Relaxed surfaces of NaP2SnAl (R3m)

Miller indices refer to the conventional cell with roughly a = 3.9 Å, c = 27.1 Å. A slab's termination, or an adsorbate's site, needn't be the most stable one. Unless it was free, the lattice is the bulk crystal's, which may come from another functional.

A (0001) slab (2 Al, 2 Na, 4 P and 2 Sn atoms), relaxed in r2SCAN+rVV10 with the first 4 atoms held:
10
Lattice="3.8616 0 0 -1.9308 3.3442 0 0 0 30.2364" pbc="T T F"
P 0 2.229 12.534
Sn 1.931 1.115 13.802
Na 0 2.229 16.435
P 0 0 18.343
Na 0 0 7.46
P 1.931 1.115 9.308
Al 0 2.229 10.158
Al 1.931 1.115 19.183
P 1.931 1.115 21.552
Sn 0 0 22.858

A (11-20) slab (6 Al, 6 Na, 12 P and 6 Sn atoms), relaxed in r2SCAN+rVV10:
30
Lattice="6.6885 0 0 2.2295 9.0248 0 0 0 24.474" pbc="T T F"
P 2.066 5.06 7.195
Na 6.655 0.143 7.322
P 4.529 1.897 7.334
Sn 4.098 6.423 7.69
Al 2.641 2.946 7.948
Na 3.408 0.018 9.228
Al 5.55 2.66 9.27
P 5.564 5.08 9.293
Sn 7.812 6.348 9.26
P 1.121 1.879 9.357
P 4.475 1.882 11.257
Al 2.241 2.676 11.308
P 2.216 5.084 11.254
Sn 4.452 6.365 11.282
Na 2.244 8.993 11.277
P 1.131 1.882 13.217
Al 5.585 2.676 13.166
P 5.56 5.084 13.22
Sn 7.796 6.365 13.192
Na 5.589 8.993 13.197
P 4.465 1.879 15.117
Na 0.064 0.018 15.246
Al 2.206 2.66 15.204
P 2.22 5.08 15.181
Sn 4.468 6.348 15.214
Al 5.986 2.946 16.526
Sn 7.442 6.423 16.784
P 1.185 1.897 17.14
Na 3.311 0.143 17.152
P 5.41 5.06 17.279

A (0001) slab (4 Al, 4 Na, 8 P and 4 Sn atoms), relaxed in r2SCAN+rVV10 with the first 10 atoms held:
20
Lattice="3.8616 0 0 0 6.6885 0 0 0 32.8696" pbc="T T F"
P 0 2.229 12.534
P 1.931 5.574 12.534
Sn 1.931 1.115 13.802
Sn 0 4.459 13.802
Na 0 2.229 16.435
Na 1.931 5.574 16.435
P 0 0 18.343
P 1.931 3.344 18.343
Al 1.931 1.115 19.159
Al 0 4.459 19.159
Na 0 0.015 7.675
P 0 4.466 9.305
P 1.931 1.107 9.353
Al 0 2.265 10.089
Al 1.931 5.539 10.13
P 1.931 1.151 21.57
P 0 4.436 21.59
Sn 0 6.678 22.77
Sn 1.931 3.374 22.902
Na 1.931 1.057 25.001

A (01-15) slab (6 Al, 6 Na, 12 P and 6 Sn atoms), relaxed in r2SCAN+rVV10 with the first 15 atoms held:
30
Lattice="3.8616 0 0 1.9308 10.6072 0 0 0 31.922" pbc="T T F"
Al 1.931 3.553 13.101
Sn 1.931 7.844 13.131
Na 1.931 0.063 13.566
P 3.862 2.273 13.62
P 1.931 5.594 14.361
Al 3.862 1.796 15.946
Sn 3.862 6.087 15.976
Na 1.931 8.913 16.411
P 1.931 0.515 16.466
P 3.862 3.837 17.207
Al 1.931 0.038 18.791
Sn 1.931 4.33 18.821
Na 3.862 7.156 19.257
P 1.931 9.365 19.311
P 1.931 2.08 20.052
Na 1.931 3.892 7.909
P 3.862 5.964 7.986
Al 1.931 7.288 8.228
P 1.931 9.54 8.5
Sn 3.862 9.668 10.214
Al 3.862 5.311 10.34
P 1.931 3.981 10.724
Na 3.862 1.697 10.855
P 3.862 7.396 11.474
Al 1.931 8.892 21.603
Sn 3.862 2.525 21.749
P 3.862 7.67 22.274
Na 1.931 5.537 22.444
P 3.862 0.235 22.949
Sn 3.862 9.654 24.241

A (10-11) slab (10 Al, 10 Na, 20 P and 10 Sn atoms), relaxed in r2SCAN+rVV10 with the first 24 atoms held:
50
Lattice="7.7232 0 0 -1.9308 9.0934 0 0 0 31.4151" pbc="T T F"
Sn 1.931 7.026 12.158
Sn 5.792 7.026 12.158
P 1.931 2.577 12.708
P 5.792 2.577 12.708
Na 0 0.82 14.048
Na 3.862 0.82 14.048
P 1.931 6.042 14.526
P 5.792 6.042 14.526
Al 1.931 3.66 14.82
Al 5.792 3.66 14.82
Sn 0 7.436 15.477
Sn 3.862 7.436 15.477
P 0 2.987 16.027
P 3.862 2.987 16.027
Na 1.931 1.23 17.367
Na 5.792 1.23 17.367
P 0 6.452 17.845
P 3.862 6.452 17.845
Al 0 4.07 18.139
Al 3.862 4.07 18.139
Sn 1.931 7.846 18.796
Sn 5.792 7.846 18.796
P 1.931 3.397 19.346
P 5.792 3.397 19.346
P 5.791 5.443 7.542
P 1.934 5.462 7.565
Na 5.799 8.992 7.744
Al 5.77 3.523 8.739
Sn 0.005 6.66 8.739
Sn 3.857 6.671 8.737
Al 1.953 3.531 8.757
P 0 2.333 9.345
P 3.861 2.323 9.375
Na 1.995 0.399 10.681
Na 5.728 0.402 10.676
P -0.001 5.66 11.158
P 3.862 5.675 11.161
Al 0 3.31 11.573
Al 3.862 3.327 11.564
Na -0.003 1.793 20.799
Na 3.865 1.774 20.798
P 5.791 6.995 21.233
P 1.933 7.059 21.236
Al 1.932 4.646 21.337
Al 5.791 4.594 21.384
P 0.012 4.141 22.655
P 3.848 4.131 22.652
Sn 3.862 6.843 22.977
Sn 0.001 6.852 22.971
Na 1.931 3.492 24.471

A (0001) slab (8 Al, 8 Na, 16 P and 8 Sn atoms), relaxed in r2SCAN+rVV10 with the first 20 atoms held:
40
Lattice="7.7232 0 0 -3.8616 6.6885 0 0 0 32.8696" pbc="T T F"
P 0 2.229 12.534
P 3.862 2.229 12.534
P -1.931 5.574 12.534
P 1.931 5.574 12.534
Sn 1.931 1.115 13.802
Sn 5.792 1.115 13.802
Sn 0 4.459 13.802
Sn 3.862 4.459 13.802
Na 0 2.229 16.435
Na 3.862 2.229 16.435
Na -1.931 5.574 16.435
Na 1.931 5.574 16.435
P 0 0 18.343
P 3.862 0 18.343
P -1.931 3.344 18.343
P 1.931 3.344 18.343
Al 1.931 1.115 19.159
Al 5.792 1.115 19.159
Al 0 4.459 19.159
Al 3.862 4.459 19.159
Na 0 0 7.645
Na 3.861 0 7.645
Na 1.931 3.344 7.645
P 1.931 1.115 9.337
P 5.792 1.109 9.306
P 0.005 4.462 9.306
P 3.856 4.462 9.306
Al -0.029 2.246 10.142
Al 3.891 2.246 10.142
Al -1.931 5.54 10.142
Al 1.931 5.574 10.173
P 1.931 1.115 21.512
P 5.792 1.139 21.546
P -0.021 4.447 21.546
P 3.883 4.447 21.546
Sn 1.931 3.358 22.804
Sn 0.012 6.682 22.804
Sn 3.85 6.682 22.804
Sn -1.931 3.344 22.932
Na 1.931 1.115 24.975

A (11-20) slab (12 Al, 12 Na, 24 P and 12 Sn atoms), relaxed in r2SCAN+rVV10:
60
Lattice="6.6885 0 0 -2.2295 18.0496 0 0 0 26.4048" pbc="T T F"
P 2.133 4.841 7.195
P 4.503 1.554 7.485
Na 4.379 17.812 7.523
Sn 4.131 6.289 7.63
Al 2.656 2.732 8.027
Sn 3.582 14.503 8.893
Na 5.275 9.483 9
P 5.578 4.897 9.218
Sn 1.106 6.218 9.162
P 3.386 11.805 9.167
P 0.925 14.652 9.173
Al 5.544 2.476 9.348
Na 1.121 17.798 9.378
P 1.109 1.672 9.453
Al 1.296 12.504 9.861
Na 2.111 9.138 10.959
Sn 4.425 6.287 11.103
P -0.048 11.122 11.145
P 2.213 4.984 11.168
Al 4.447 12.086 11.289
P 4.468 1.771 11.377
Al 2.229 2.58 11.375
P 4.476 14.464 11.389
Sn 0.1 15.573 11.438
Na -2.191 17.96 11.555
Sn 1.092 6.437 12.951
Na 5.553 9.032 12.999
P 3.336 10.943 13.035
P 5.585 5.119 13.09
Al 5.564 2.725 13.22
Al 1.105 11.75 13.185
P 1.126 14.144 13.315
Na 3.324 0.008 13.406
P 1.106 1.918 13.369
Sn 3.322 15.462 13.454
Na 2.268 8.935 14.85
P 2.247 5.439 15.016
Sn 4.559 6.548 14.967
P 0.009 10.796 15.028
Al 4.458 11.604 15.03
Al 2.217 3.061 15.116
P 4.442 14.009 15.237
P 4.411 2.097 15.26
Sn -0.034 15.312 15.302
Na 6.57 0.114 15.446
Al 5.755 3.479 16.544
Na 5.58 8.773 17.027
P 3.339 10.697 16.951
Al 1.085 11.501 17.057
P 1.156 2.78 17.238
P 5.384 5.627 17.231
P 1.119 13.922 17.187
Sn 3.336 15.242 17.243
Na 3.045 0.458 17.405
Sn 1.352 5.478 17.512
Al 4.885 11.757 18.377
Sn -0.328 15.314 18.774
Na 2.149 8.787 18.882
P 0.044 10.578 18.92
P 4.362 13.866 19.209
